Relaxed structures from a DFT study of a neutral As atom on Si's site in clean Si(001)-2×1, with its top layer of Sb

They can include metastable forms and reference structures, such as a clean host or a free molecule. Learned potentials proposed many of the starting structures, and made any amorphous part.

A slab (AsH32Sb16Si207, net moment 0.9 μB), relaxed in r2SCAN+rVV10 with the first 64 atoms held:
256
Lattice="15.3748 0 0 0 15.3748 0 0 0 32.5" pbc="T T F"
H 1.133 1.922 6
H 2.711 1.922 6
H 4.977 1.922 6
H 6.554 1.922 6
H 8.82 1.922 6
H 10.398 1.922 6
H 12.664 1.922 6
H 14.242 1.922 6
H 1.133 5.766 6
H 2.711 5.766 6
H 4.977 5.766 6
H 6.554 5.766 6
H 8.82 5.766 6
H 10.398 5.766 6
H 12.664 5.766 6
H 14.242 5.766 6
H 1.133 9.609 6
H 2.711 9.609 6
H 4.977 9.609 6
H 6.554 9.609 6
H 8.82 9.609 6
H 10.398 9.609 6
H 12.664 9.609 6
H 14.242 9.609 6
H 1.133 13.453 6
H 2.711 13.453 6
H 4.977 13.453 6
H 6.554 13.453 6
H 8.82 13.453 6
H 10.398 13.453 6
H 12.664 13.453 6
H 14.242 13.453 6
Si 0 1.922 6.968
Si 3.844 1.922 6.968
Si 7.687 1.922 6.968
Si 11.531 1.922 6.968
Si 0 5.766 6.968
Si 3.844 5.766 6.968
Si 7.687 5.766 6.968
Si 11.531 5.766 6.968
Si 0 9.609 6.968
Si 3.844 9.609 6.968
Si 7.687 9.609 6.968
Si 11.531 9.609 6.968
Si 0 13.453 6.968
Si 3.844 13.453 6.968
Si 7.687 13.453 6.968
Si 11.531 13.453 6.968
Si 0 0 8.327
Si 3.844 0 8.327
Si 7.687 0 8.327
Si 11.531 0 8.327
Si 0 3.844 8.327
Si 3.844 3.844 8.327
Si 7.687 3.844 8.327
Si 11.531 3.844 8.327
Si 0 7.687 8.327
Si 3.844 7.687 8.327
Si 7.687 7.687 8.327
Si 11.531 7.687 8.327
Si 0 11.531 8.327
Si 3.844 11.531 8.327
Si 7.687 11.531 8.327
Si 11.531 11.531 8.327
Si 1.922 0 9.681
Si 5.766 0 9.686
Si 9.61 0 9.681
Si 13.453 0 9.685
Si 1.922 3.844 9.681
Si 5.766 3.843 9.687
Si 9.609 3.843 9.681
Si 13.453 3.844 9.687
Si 1.922 7.687 9.682
Si 5.766 7.687 9.687
Si 9.609 7.687 9.682
Si 13.453 7.687 9.687
Si 1.922 11.532 9.681
Si 5.765 11.532 9.687
Si 9.609 11.531 9.681
Si 13.453 11.531 9.687
Si 1.921 1.922 11.038
Si 5.766 1.921 11.048
Si 9.61 1.921 11.038
Si 13.454 1.922 11.047
Si 1.922 5.765 11.038
Si 5.766 5.765 11.048
Si 9.61 5.765 11.038
Si 13.453 5.766 11.048
Si 1.921 9.609 11.038
Si 5.765 9.61 11.048
Si 9.609 9.609 11.038
Si 13.453 9.609 11.048
Si 1.921 13.454 11.038
Si 5.765 13.454 11.048
Si 9.61 13.453 11.038
Si 13.452 13.453 11.047
Si 0.005 1.923 12.402
Si 3.838 1.921 12.401
Si 7.695 1.921 12.402
Si 11.527 1.921 12.401
Si 0.006 5.766 12.402
Si 3.838 5.765 12.401
Si 7.694 5.765 12.401
Si 11.525 5.765 12.402
Si 0.006 9.61 12.402
Si 3.837 9.61 12.401
Si 7.693 9.61 12.401
Si 11.525 9.609 12.402
Si 0.004 13.454 12.401
Si 3.836 13.453 12.402
Si 7.693 13.454 12.401
Si 11.526 13.452 12.402
Si 0.009 0.001 13.761
Si 3.834 0 13.761
Si 7.697 0 13.761
Si 11.522 -0.001 13.761
Si 0.009 3.845 13.761
Si 3.834 3.842 13.759
Si 7.699 3.843 13.76
Si 11.524 3.842 13.759
Si 0.009 7.688 13.761
Si 3.833 7.687 13.758
Si 7.698 7.688 13.758
Si 11.522 7.687 13.761
Si 0.007 11.532 13.759
Si 3.832 11.532 13.76
Si 7.697 11.533 13.759
Si 11.522 11.53 13.761
Si 1.921 0.001 15.14
Si 5.766 0 15.099
Si 9.61 -0.001 15.14
Si 13.453 0 15.1
Si 1.923 3.843 15.139
Si 5.767 3.84 15.097
Si 9.612 3.84 15.138
Si 13.453 3.843 15.101
Si 1.923 7.688 15.14
Si 5.766 7.688 15.095
Si 9.608 7.687 15.14
Si 13.453 7.687 15.102
Si 1.919 11.535 15.139
Si 5.764 11.535 15.097
Si 9.608 11.532 15.139
Si 13.453 11.532 15.101
Si 5.766 5.763 16.444
Si 5.765 9.612 16.444
Si 1.921 1.923 16.508
Si 5.766 1.922 16.452
Si 9.612 1.919 16.508
Si 13.453 1.922 16.452
Si 1.919 5.768 16.509
Si 9.615 5.766 16.505
Si 13.454 5.765 16.452
Si 1.916 9.609 16.506
Si 9.612 9.607 16.509
Si 13.452 9.61 16.452
Si 1.919 13.456 16.508
Si 5.765 13.453 16.452
Si 9.61 13.452 16.508
Si 13.453 13.453 16.452
Si 3.874 1.921 17.838
Si 7.659 1.917 17.836
Si 11.563 1.921 17.841
Si 15.344 1.921 17.839
Si 7.657 5.745 17.825
Si 3.878 5.754 17.832
Si 11.562 5.764 17.842
Si 15.345 5.764 17.842
Si 3.875 9.629 17.826
Si 7.653 9.621 17.832
Si 11.561 9.611 17.842
Si 15.343 9.611 17.842
Si 3.872 13.458 17.837
Si 7.657 13.453 17.838
Si 11.562 13.454 17.839
Si 15.343 13.454 17.841
Si 3.821 7.697 19.148
Si 7.709 7.678 19.146
Si 3.885 0.003 19.199
Si 11.575 0 19.201
Si 15.331 0 19.201
Si 3.884 3.84 19.2
Si 7.647 3.837 19.198
Si 11.576 3.842 19.201
Si 15.33 3.843 19.2
Si 11.578 7.688 19.198
Si 15.328 7.687 19.197
Si 3.884 11.538 19.198
Si 7.647 11.535 19.201
Si 11.575 11.532 19.2
Si 15.329 11.533 19.201
Si 7.646 15.372 19.199
Si 1.921 0.002 20.47
Si 9.61 -0.001 20.47
Si 1.92 3.842 20.472
Si 9.611 3.839 20.471
Si 1.909 7.692 20.485
Si 9.621 7.684 20.484
Si 1.92 11.536 20.471
Si 9.611 11.533 20.472
Si 5.766 0 20.639
Si 13.453 0 20.647
Si 5.767 3.837 20.637
Si 13.453 3.842 20.648
As 5.766 7.688 20.639
Si 5.763 11.538 20.638
Si 13.452 11.533 20.648
Si 13.453 7.688 20.651
Si 1.922 1.922 21.799
Si 9.611 1.918 21.797
Si 1.918 5.763 21.797
Si 9.614 5.758 21.8
Si 1.916 9.618 21.801
Si 9.613 9.612 21.797
Si 1.919 13.457 21.797
Si 9.609 13.454 21.799
Si 5.766 1.92 22.042
Si 13.453 1.922 22.043
Si 13.455 5.764 22.042
Si 13.45 9.611 22.042
Si 5.764 13.455 22.043
Si 13.453 13.454 22.043
Si 5.77 5.71 22.088
Si 5.759 9.667 22.09
Si 0.114 1.925 23.264
Si 3.732 1.92 23.258
Si 7.801 1.92 23.259
Si 11.418 1.918 23.263
Si 0.113 5.767 23.266
Si 3.72 5.778 23.267
Si 7.816 5.769 23.272
Si 11.422 5.76 23.267
Si 0.108 9.617 23.267
Si 3.714 9.606 23.274
Si 7.811 9.599 23.267
Si 11.417 9.607 23.266
Si 0.112 13.457 23.263
Si 3.729 13.456 23.26
Si 7.798 13.454 23.259
Si 11.417 13.452 23.263
Sb 0.45 0.004 24.947
Sb 3.399 0.001 24.948
Sb 8.129 0 24.947
Sb 0.458 3.845 24.948
Sb 3.412 3.844 24.94
Sb 8.13 3.837 24.95
Sb 11.083 3.836 24.949
Sb 0.44 7.693 24.949
Sb 11.087 7.683 24.95
Sb 3.401 11.539 24.95
Sb 8.122 11.532 24.942
Sb 11.076 11.53 24.947
Sb 11.078 15.372 24.948
Sb 3.389 7.691 24.961
Sb 8.138 7.685 24.961
Sb 0.447 11.54 24.95

A slab (AsH32Sb16Si207), relaxed in r2SCAN+rVV10 with the first 64 atoms held:
256
Lattice="15.3748 0 0 0 15.3748 0 0 0 32.5" pbc="T T F"
H 1.133 1.922 6
H 2.711 1.922 6
H 4.977 1.922 6
H 6.554 1.922 6
H 8.82 1.922 6
H 10.398 1.922 6
H 12.664 1.922 6
H 14.242 1.922 6
H 1.133 5.766 6
H 2.711 5.766 6
H 4.977 5.766 6
H 6.554 5.766 6
H 8.82 5.766 6
H 10.398 5.766 6
H 12.664 5.766 6
H 14.242 5.766 6
H 1.133 9.609 6
H 2.711 9.609 6
H 4.977 9.609 6
H 6.554 9.609 6
H 8.82 9.609 6
H 10.398 9.609 6
H 12.664 9.609 6
H 14.242 9.609 6
H 1.133 13.453 6
H 2.711 13.453 6
H 4.977 13.453 6
H 6.554 13.453 6
H 8.82 13.453 6
H 10.398 13.453 6
H 12.664 13.453 6
H 14.242 13.453 6
Si 0 1.922 6.968
Si 3.844 1.922 6.968
Si 7.687 1.922 6.968
Si 11.531 1.922 6.968
Si 0 5.766 6.968
Si 3.844 5.766 6.968
Si 7.687 5.766 6.968
Si 11.531 5.766 6.968
Si 0 9.609 6.968
Si 3.844 9.609 6.968
Si 7.687 9.609 6.968
Si 11.531 9.609 6.968
Si 0 13.453 6.968
Si 3.844 13.453 6.968
Si 7.687 13.453 6.968
Si 11.531 13.453 6.968
Si 0 0 8.327
Si 3.844 0 8.327
Si 7.687 0 8.327
Si 11.531 0 8.327
Si 0 3.844 8.327
Si 3.844 3.844 8.327
Si 7.687 3.844 8.327
Si 11.531 3.844 8.327
Si 0 7.687 8.327
Si 3.844 7.687 8.327
Si 7.687 7.687 8.327
Si 11.531 7.687 8.327
Si 0 11.531 8.327
Si 3.844 11.531 8.327
Si 7.687 11.531 8.327
Si 11.531 11.531 8.327
Si 1.922 0 9.682
Si 5.765 0 9.687
Si 9.609 0 9.681
Si 13.453 0 9.687
Si 1.922 3.844 9.682
Si 5.766 3.844 9.687
Si 9.609 3.843 9.681
Si 13.453 3.843 9.687
Si 1.922 7.687 9.682
Si 5.766 7.688 9.687
Si 9.609 7.687 9.681
Si 13.453 7.687 9.687
Si 1.922 11.531 9.682
Si 5.766 11.532 9.687
Si 9.609 11.532 9.681
Si 13.453 11.531 9.687
Si 1.922 1.922 11.039
Si 5.765 1.922 11.048
Si 9.61 1.922 11.038
Si 13.454 1.921 11.048
Si 1.922 5.766 11.039
Si 5.765 5.766 11.048
Si 9.61 5.765 11.037
Si 13.453 5.765 11.048
Si 1.922 9.609 11.039
Si 5.765 9.609 11.047
Si 9.609 9.61 11.037
Si 13.453 9.609 11.048
Si 1.921 13.452 11.039
Si 5.765 13.454 11.048
Si 9.609 13.453 11.038
Si 13.453 13.452 11.048
Si 0.006 1.922 12.403
Si 3.839 1.922 12.403
Si 7.694 1.922 12.401
Si 11.526 1.92 12.401
Si 0.006 5.766 12.402
Si 3.838 5.765 12.402
Si 7.694 5.766 12.4
Si 11.525 5.764 12.4
Si 0.005 9.61 12.402
Si 3.838 9.609 12.402
Si 7.693 9.611 12.4
Si 11.525 9.609 12.4
Si 0.005 13.452 12.403
Si 3.838 13.453 12.403
Si 7.692 13.454 12.401
Si 11.525 13.453 12.402
Si 0.009 0 13.762
Si 3.834 0 13.762
Si 7.696 0.001 13.761
Si 11.522 -0.001 13.761
Si 0.01 3.845 13.761
Si 3.836 3.845 13.763
Si 7.697 3.844 13.76
Si 11.523 3.843 13.759
Si 0.01 7.688 13.761
Si 3.834 7.687 13.761
Si 7.696 7.688 13.758
Si 11.523 7.686 13.758
Si 0.008 11.529 13.763
Si 3.833 11.53 13.761
Si 7.695 11.532 13.759
Si 11.521 11.53 13.76
Si 1.922 0 15.141
Si 5.766 0 15.101
Si 9.609 0 15.139
Si 13.453 0 15.102
Si 1.922 3.843 15.141
Si 5.769 3.844 15.103
Si 9.611 3.84 15.137
Si 13.453 3.843 15.102
Si 1.922 7.687 15.141
Si 5.767 7.688 15.1
Si 9.609 7.687 15.135
Si 13.452 7.687 15.1
Si 1.921 11.532 15.141
Si 5.765 11.532 15.102
Si 9.607 11.535 15.137
Si 13.449 11.531 15.103
Si 1.922 1.922 16.508
Si 5.765 1.922 16.453
Si 9.61 1.921 16.508
Si 13.456 1.921 16.453
Si 1.923 5.765 16.506
Si 5.763 5.77 16.454
Si 9.611 5.765 16.5
Si 13.458 5.768 16.452
Si 1.921 9.61 16.507
Si 5.76 9.607 16.451
Si 9.608 9.61 16.5
Si 13.455 9.605 16.454
Si 1.922 13.453 16.508
Si 5.763 13.454 16.452
Si 9.609 13.453 16.508
Si 13.454 13.453 16.453
Si 3.873 1.922 17.839
Si 7.658 1.918 17.838
Si 11.562 1.919 17.837
Si 15.347 1.919 17.84
Si 11.558 5.749 17.833
Si 3.873 5.764 17.84
Si 7.664 5.751 17.835
Si 15.348 5.761 17.841
Si 3.871 9.614 17.841
Si 7.66 9.626 17.832
Si 11.554 9.624 17.835
Si 15.346 9.61 17.841
Si 3.872 13.455 17.84
Si 7.656 13.456 17.837
Si 11.56 13.457 17.838
Si 15.346 13.453 17.839
Si 3.884 0.001 19.2
Si 7.642 0 19.202
Si 11.576 0 19.202
Si 15.335 -0.001 19.201
Si 3.883 3.844 19.2
Si 7.638 3.836 19.203
Si 11.582 3.839 19.203
Si 15.337 3.839 19.201
Si 3.881 7.688 19.194
Si 7.589 7.691 19.167
Si 11.629 7.684 19.168
Si 15.337 7.686 19.194
Si 3.882 11.535 19.201
Si 7.637 11.536 19.203
Si 11.581 11.539 19.204
Si 15.336 11.531 19.2
Si 1.922 0 20.475
Si 9.609 0 20.468
Si 1.923 3.841 20.477
Si 9.611 3.834 20.46
Si 1.922 7.687 20.481
As 9.609 7.687 20.479
Si 1.921 11.533 20.477
Si 9.609 11.541 20.46
Si 5.762 0 20.643
Si 13.456 0 20.643
Si 5.76 3.839 20.646
Si 13.46 3.838 20.646
Si 5.759 11.537 20.646
Si 13.459 11.536 20.646
Si 5.75 7.689 20.659
Si 13.468 7.685 20.66
Si 1.923 1.92 21.803
Si 9.609 1.918 21.804
Si 9.614 5.714 21.845
Si 1.924 5.763 21.802
Si 1.92 9.611 21.802
Si 9.605 9.66 21.845
Si 1.921 13.454 21.803
Si 9.61 13.457 21.804
Si 5.76 1.919 22.039
Si 13.461 1.918 22.04
Si 5.75 5.76 22.038
Si 13.469 5.759 22.04
Si 5.75 9.616 22.039
Si 13.469 9.614 22.038
Si 5.758 13.457 22.04
Si 13.459 13.456 22.04
Si 0.117 1.921 23.267
Si 3.73 1.918 23.267
Si 7.795 1.919 23.258
Si 11.425 1.915 23.258
Si 0.122 5.765 23.272
Si 3.725 5.763 23.271
Si 7.776 5.783 23.268
Si 11.446 5.775 23.273
Si 0.119 9.61 23.272
Si 3.723 9.61 23.271
Si 7.773 9.599 23.273
Si 11.443 9.592 23.269
Si 0.114 13.457 23.267
Si 3.727 13.452 23.267
Si 7.794 13.46 23.257
Si 11.424 13.455 23.258
Sb 8.136 0.001 24.948
Sb 11.085 -0.001 24.949
Sb 8.133 3.849 24.932
Sb 11.083 3.841 24.936
Sb 8.134 11.533 24.935
Sb 11.084 11.526 24.932
Sb 0.449 0.002 24.954
Sb 0.451 3.841 24.954
Sb 3.4 3.839 24.953
Sb 0.449 7.688 24.955
Sb 3.397 7.687 24.954
Sb 8.136 7.69 24.961
Sb 11.085 7.685 24.961
Sb 0.442 11.536 24.953
Sb 3.391 11.533 24.954
Sb 3.398 15.373 24.953

A slab (AsH32Sb16Si207, net moment 0.9 μB), relaxed in r2SCAN+rVV10 with the first 64 atoms held:
256
Lattice="15.3748 0 0 0 15.3748 0 0 0 32.5" pbc="T T F"
H 1.133 1.922 6
H 2.711 1.922 6
H 4.977 1.922 6
H 6.554 1.922 6
H 8.82 1.922 6
H 10.398 1.922 6
H 12.664 1.922 6
H 14.242 1.922 6
H 1.133 5.766 6
H 2.711 5.766 6
H 4.977 5.766 6
H 6.554 5.766 6
H 8.82 5.766 6
H 10.398 5.766 6
H 12.664 5.766 6
H 14.242 5.766 6
H 1.133 9.609 6
H 2.711 9.609 6
H 4.977 9.609 6
H 6.554 9.609 6
H 8.82 9.609 6
H 10.398 9.609 6
H 12.664 9.609 6
H 14.242 9.609 6
H 1.133 13.453 6
H 2.711 13.453 6
H 4.977 13.453 6
H 6.554 13.453 6
H 8.82 13.453 6
H 10.398 13.453 6
H 12.664 13.453 6
H 14.242 13.453 6
Si 0 1.922 6.968
Si 3.844 1.922 6.968
Si 7.687 1.922 6.968
Si 11.531 1.922 6.968
Si 0 5.766 6.968
Si 3.844 5.766 6.968
Si 7.687 5.766 6.968
Si 11.531 5.766 6.968
Si 0 9.609 6.968
Si 3.844 9.609 6.968
Si 7.687 9.609 6.968
Si 11.531 9.609 6.968
Si 0 13.453 6.968
Si 3.844 13.453 6.968
Si 7.687 13.453 6.968
Si 11.531 13.453 6.968
Si 0 0 8.327
Si 3.844 0 8.327
Si 7.687 0 8.327
Si 11.531 0 8.327
Si 0 3.844 8.327
Si 3.844 3.844 8.327
Si 7.687 3.844 8.327
Si 11.531 3.844 8.327
Si 0 7.687 8.327
Si 3.844 7.687 8.327
Si 7.687 7.687 8.327
Si 11.531 7.687 8.327
Si 0 11.531 8.327
Si 3.844 11.531 8.327
Si 7.687 11.531 8.327
Si 11.531 11.531 8.327
Si 1.922 0.001 9.682
Si 5.765 0 9.687
Si 9.609 -0.001 9.681
Si 13.453 0 9.687
Si 1.922 3.844 9.682
Si 5.766 3.843 9.687
Si 9.609 3.843 9.681
Si 13.453 3.843 9.688
Si 1.922 7.688 9.682
Si 5.766 7.688 9.687
Si 9.609 7.688 9.681
Si 13.453 7.688 9.688
Si 1.922 11.531 9.682
Si 5.765 11.532 9.687
Si 9.609 11.532 9.682
Si 13.453 11.531 9.688
Si 1.922 1.923 11.039
Si 5.765 1.921 11.047
Si 9.611 1.921 11.037
Si 13.454 1.921 11.048
Si 1.921 5.766 11.038
Si 5.765 5.766 11.046
Si 9.61 5.766 11.036
Si 13.453 5.766 11.048
Si 1.921 9.609 11.039
Si 5.764 9.61 11.047
Si 9.609 9.61 11.036
Si 13.453 9.609 11.048
Si 1.921 13.453 11.038
Si 5.765 13.454 11.048
Si 9.609 13.453 11.038
Si 13.453 13.453 11.048
Si 0.006 1.922 12.403
Si 3.839 1.921 12.402
Si 7.694 1.918 12.398
Si 11.526 1.919 12.4
Si 0.006 5.766 12.403
Si 3.838 5.766 12.402
Si 7.693 5.766 12.398
Si 11.523 5.765 12.402
Si 0.006 9.611 12.403
Si 3.837 9.611 12.403
Si 7.692 9.614 12.399
Si 11.524 9.611 12.4
Si 0.006 13.454 12.402
Si 3.836 13.453 12.401
Si 7.693 13.454 12.4
Si 11.525 13.453 12.401
Si 0.008 0.001 13.762
Si 3.832 0 13.762
Si 7.696 0 13.762
Si 0.01 3.844 13.762
Si 3.832 3.847 13.763
Si 7.697 3.842 13.755
Si 11.526 3.844 13.759
Si 0.008 7.689 13.763
Si 3.83 7.685 13.762
Si 7.695 7.691 13.755
Si 11.524 7.686 13.761
Si 0.008 11.532 13.762
Si 3.831 11.533 13.761
Si 7.695 11.532 13.762
Si 11.521 11.532 13.761
Si 11.523 15.373 13.761
Si 1.92 0 15.142
Si 13.452 0 15.102
Si 1.922 3.844 15.144
Si 5.771 3.832 15.097
Si 9.608 3.826 15.131
Si 13.453 3.842 15.103
Si 1.92 7.69 15.144
Si 5.769 7.703 15.096
Si 9.604 7.703 15.133
Si 13.452 7.689 15.104
Si 1.92 11.533 15.142
Si 5.763 11.535 15.099
Si 9.608 11.535 15.139
Si 13.452 11.533 15.101
Si 5.764 15.372 15.1
Si 9.609 15.371 15.139
Si 5.706 5.768 16.417
Si 13.451 5.766 16.45
Si 1.918 1.922 16.51
Si 5.759 1.916 16.453
Si 9.612 1.916 16.507
Si 13.454 1.92 16.452
Si 1.92 5.767 16.507
Si 9.673 5.763 16.458
Si 1.917 9.612 16.51
Si 5.758 9.616 16.452
Si 9.61 9.616 16.509
Si 13.453 9.611 16.453
Si 1.92 13.454 16.51
Si 5.762 13.454 16.454
Si 9.609 13.453 16.509
Si 13.451 13.454 16.453
Si 3.868 1.921 17.842
Si 7.656 1.915 17.828
Si 11.562 1.921 17.841
Si 15.343 1.922 17.843
As 7.659 5.767 17.841
Si 15.342 5.765 17.846
Si 3.868 9.614 17.842
Si 7.654 9.619 17.829
Si 11.561 9.613 17.841
Si 15.342 9.611 17.843
Si 3.87 13.455 17.841
Si 7.655 13.453 17.836
Si 11.56 13.455 17.84
Si 15.342 13.453 17.842
Si 3.862 5.77 17.858
Si 11.57 5.767 17.854
Si 3.883 0.001 19.203
Si 7.643 0.002 19.203
Si 11.573 0 19.202
Si 15.331 0 19.201
Si 3.878 3.842 19.203
Si 7.645 3.785 19.248
Si 11.578 3.841 19.204
Si 15.331 3.842 19.204
Si 3.877 7.695 19.207
Si 7.641 7.749 19.249
Si 11.578 7.693 19.204
Si 15.329 7.69 19.202
Si 3.881 11.535 19.202
Si 7.641 11.531 19.206
Si 11.572 11.535 19.201
Si 15.329 11.531 19.203
Si 1.918 0.002 20.475
Si 9.607 0.001 20.47
Si 1.917 3.845 20.48
Si 9.624 3.85 20.483
Si 1.913 7.691 20.48
Si 9.621 7.682 20.482
Si 1.918 11.533 20.475
Si 9.608 11.532 20.471
Si 5.763 0.003 20.643
Si 13.453 0.002 20.644
Si 13.453 3.844 20.649
Si 13.454 7.689 20.648
Si 5.759 11.533 20.644
Si 13.449 11.533 20.645
Si 5.748 3.852 20.653
Si 5.747 7.687 20.656
Si 1.919 1.922 21.803
Si 9.602 1.919 21.799
Si 1.918 5.768 21.803
Si 9.609 5.766 21.809
Si 1.916 9.613 21.804
Si 9.603 9.612 21.799
Si 1.919 13.455 21.8
Si 9.605 13.454 21.797
Si 5.763 1.922 22.038
Si 13.452 1.921 22.04
Si 5.758 5.769 22.049
Si 13.451 5.767 22.041
Si 5.762 9.615 22.041
Si 13.451 9.612 22.04
Si 5.76 13.455 22.037
Si 13.45 13.455 22.038
Si 0.108 1.926 23.265
Si 3.73 1.921 23.266
Si 7.794 1.929 23.262
Si 11.417 1.92 23.262
Si 0.107 5.767 23.266
Si 3.725 5.769 23.27
Si 7.794 5.768 23.267
Si 11.421 5.766 23.269
Si 0.106 9.616 23.266
Si 3.727 9.608 23.267
Si 7.794 9.611 23.262
Si 11.417 9.605 23.261
Si 0.107 13.456 23.262
Si 3.729 13.455 23.262
Si 7.793 13.454 23.257
Si 11.417 13.456 23.257
Sb 0.438 0.002 24.947
Sb 8.119 0.003 24.941
Sb 11.07 -0.001 24.945
Sb 11.089 3.841 24.948
Sb 0.433 7.691 24.948
Sb 8.125 7.691 24.949
Sb 0.446 11.538 24.95
Sb 3.399 11.534 24.948
Sb 8.137 11.534 24.944
Sb 11.09 11.532 24.939
Sb 3.39 -0.001 24.951
Sb 0.447 3.845 24.951
Sb 3.399 3.843 24.951
Sb 8.134 3.846 24.951
Sb 3.383 7.691 24.956
Sb 11.078 7.688 24.951
